Relaxed structures from a DFT study of a recoiling C atom in C (Fd-3m); bonded to 4 C, 184-atom cell at 0 K, 3° from pointing at a bonded neighbour, on a line that passes 0.1 Å from the C atom 1.5 Å ahead

They can include metastable forms, forms that only their symmetry keeps from distorting, and reference structures, such as a clean host or a free molecule. Many lattices were held, and may come from another functional. Learned potentials proposed many of the starting structures, and made any amorphous part.

A supercell after a recoil (184 C atoms), relaxed in r2SCAN:
184
Lattice="8.894 -3.5576 -5.3364 1.7788 1.7788 10.6728 0 -10.6728 -3.5576" pbc="T T T"
C 8.071 -13.286 -7.953
C 8.963 -12.395 -7.065
C 8.074 -11.509 -6.174
C 6.308 -9.746 -6.17
C 8.073 -7.952 -6.169
C 7.176 -12.388 -5.287
C 5.405 -10.624 -5.283
C 8.965 -10.616 -5.282
C 7.189 -8.845 -5.278
C 8.96 -7.061 -5.282
C 2.736 -11.514 -4.392
C 6.291 -11.504 -4.397
C 4.516 -9.739 -4.389
C 8.076 -9.728 -4.39
C 6.301 -7.956 -4.387
C 8.064 -6.169 -4.395
C 6.289 -4.394 -4.397
C 8.962 -12.384 -3.505
C 0.069 -10.616 -3.504
C 3.626 -10.629 -3.502
C 7.183 -10.616 -3.503
C 1.847 -8.84 -3.507
C 5.404 -8.845 -3.502
C 8.963 -8.837 -3.5
C 3.624 -7.063 -3.509
C 7.181 -7.063 -3.502
C 5.402 -5.285 -3.508
C 8.936 -5.266 -3.508
C 7.174 -3.498 -3.508
C 4.514 -11.52 -2.612
C 8.077 -11.5 -2.617
C 2.737 -9.735 -2.619
C 6.29 -9.733 -2.613
C 4.513 -7.955 -2.618
C 8.065 -7.95 -2.611
C 0.957 -7.949 -2.62
C 2.733 -6.173 -2.621
C 6.289 -6.173 -2.618
C 4.509 -4.397 -2.623
C 8.056 -4.377 -2.621
C 6.287 -2.612 -2.621
C 1.847 -10.621 -1.728
C 5.401 -10.627 -1.724
C 8.962 -10.615 -1.725
C 3.624 -8.846 -1.73
C 7.175 -8.843 -1.723
C 1.846 -7.061 -1.729
C 5.399 -7.064 -1.727
C 8.938 -7.056 -1.718
C 0.065 -5.283 -1.725
C 3.623 -5.286 -1.728
C 7.177 -5.279 -1.733
C 1.847 -3.506 -1.722
C 5.401 -3.506 -1.733
C 8.933 -3.468 -1.731
C 3.624 -1.73 -1.727
C 6.304 -4.391 -0.857
C 8.068 -2.593 -0.85
C 6.295 -11.517 -0.841
C 9.854 -11.501 -0.836
C 0.956 -9.723 -0.841
C 4.51 -9.735 -0.836
C 8.062 -9.733 -0.834
C 2.737 -7.957 -0.847
C 6.285 -7.954 -0.835
C 9.798 -7.955 -0.799
C 0.952 -6.172 -0.844
C 4.513 -6.175 -0.843
C 8.055 -6.166 -0.831
C 2.738 -4.398 -0.836
C 0.957 -2.615 -0.833
C 4.518 -2.615 -0.844
C 5.401 -5.29 0.048
C 7.2 -3.497 0.029
C 5.411 -1.729 0.046
C 3.618 -10.622 0.054
C 7.178 -10.627 0.051
C 1.848 -8.834 0.051
C 5.397 -8.843 0.054
C 8.934 -8.844 0.07
C 7.171 -7.064 0.058
C 3.622 -7.049 0.059
C 1.86 -5.284 0.062
C 8.931 -5.266 0.067
C 3.632 -3.53 0.064
C 1.848 -1.729 0.055
C 8.072 -11.511 0.94
C 2.731 -9.723 0.945
C 6.285 -9.74 0.94
C 9.847 -9.729 0.943
C 4.512 -7.95 0.944
C 0.96 -7.945 0.94
C 2.701 -6.21 0.88
C 6.294 -6.178 0.942
C 0.956 -4.394 0.942
C 4.597 -4.362 0.858
C 8.068 -4.386 0.942
C 2.739 -2.629 0.945
C 6.343 -2.613 0.898
C 9.849 -2.595 0.948
C 0.955 -0.835 0.942
C 8.052 -7.957 0.956
C 9.784 -6.16 1.006
C 5.487 -3.526 1.748
C 5.394 -10.632 1.826
C 8.962 -10.623 1.831
C 7.177 -8.856 1.836
C 3.625 -8.835 1.831
C 5.404 -7.068 1.835
C 1.871 -7.035 1.831
C 7.196 -5.294 1.828
C 1.815 -3.479 1.815
C 8.964 -3.497 1.834
C 3.633 -1.759 1.835
C 7.196 -1.726 1.822
C 8.93 -7.065 1.865
C 4.637 -2.663 2.617
C 4.508 -9.733 2.721
C 8.073 -9.74 2.721
C 6.307 -7.976 2.726
C 9.846 -7.953 2.725
C 2.745 -7.938 2.717
C 0.959 -6.167 2.722
C 8.068 -6.184 2.738
C 6.338 -4.419 2.704
C 9.846 -4.385 2.735
C 0.904 -2.579 2.718
C 8.081 -2.612 2.719
C 2.726 -0.839 2.739
C 4.617 -6.255 2.777
C 2.589 -4.242 2.875
C 4.002 -3.794 3.329
C 7.177 -10.624 3.607
C 8.968 -8.85 3.613
C 1.85 -8.825 3.613
C 5.402 -8.848 3.611
C 7.204 -7.092 3.622
C 3.639 -7.046 3.592
C 5.5 -5.374 3.609
C 1.814 -5.296 3.639
C 8.961 -5.285 3.619
C 7.198 -3.514 3.603
C 5.414 -1.754 3.595
C 8.966 -1.722 3.61
C 1.736 -1.625 3.635
C 2.905 -3.301 3.813
C 6.293 -9.736 4.499
C 4.519 -7.962 4.507
C 2.741 -6.168 4.491
C 6.351 -6.22 4.514
C 4.641 -4.5 4.46
C 8.078 -4.397 4.503
C 6.302 -2.626 4.49
C 9.851 -2.611 4.504
C 4.493 -0.855 4.49
C 0.892 -0.771 4.511
C 2.504 -2.422 4.696
C 3.625 -8.838 5.397
C 1.849 -7.056 5.389
C 5.413 -7.074 5.392
C 3.636 -5.28 5.361
C 7.201 -5.296 5.397
C 5.416 -3.521 5.366
C 8.96 -3.503 5.389
C 3.587 -1.685 5.431
C 7.182 -1.73 5.383
C 1.831 0.082 5.4
C 1.735 -3.478 5.491
C 2.736 -7.947 6.28
C 4.515 -6.173 6.273
C 2.726 -4.374 6.276
C 6.298 -4.4 6.276
C 4.495 -2.625 6.263
C 2.722 -0.8 6.314
C 6.287 -0.843 6.271
C 1.845 -5.282 7.166
C 3.618 -3.503 7.166
C 1.829 -1.713 7.194
C 5.396 -1.732 7.158
C 3.617 0.071 7.185
C 2.731 -2.611 8.063
C 4.509 -0.838 8.057
C 2.734 0.956 8.068
C 1.845 0.061 8.955
